Relaxed structures from a DFT study of gaseous TaH2; name: tantalum dihydride

They can include metastable forms and fragments. An ion may have rearranged or come apart. Learned potentials proposed many of the starting structures.

The neutral form of TaH2 (2 H and 1 Ta atoms, quartet), relaxed in ωB97X-D3(BJ):
3
pbc="F F F"
Ta -0.106 -0.479 0.306
H 1.556 0.216 0.318
H -1.45 0.263 -0.624

The cation of TaH2 (2 H and 1 Ta atoms, charge +1, triplet), relaxed in ωB97X-D3(BJ):
3
pbc="F F F"
Ta 0.262 0.339 0.521
H 0.107 0.933 -1.097
H -0.369 -1.272 0.576

The anion of TaH2 (2 H and 1 Ta atoms, charge -1, triplet), relaxed in ωB97X-D3(BJ):
3
pbc="F F F"
Ta 0.468 0.183 0.074
H -0.385 -0.376 1.61
H -0.082 0.194 -1.685
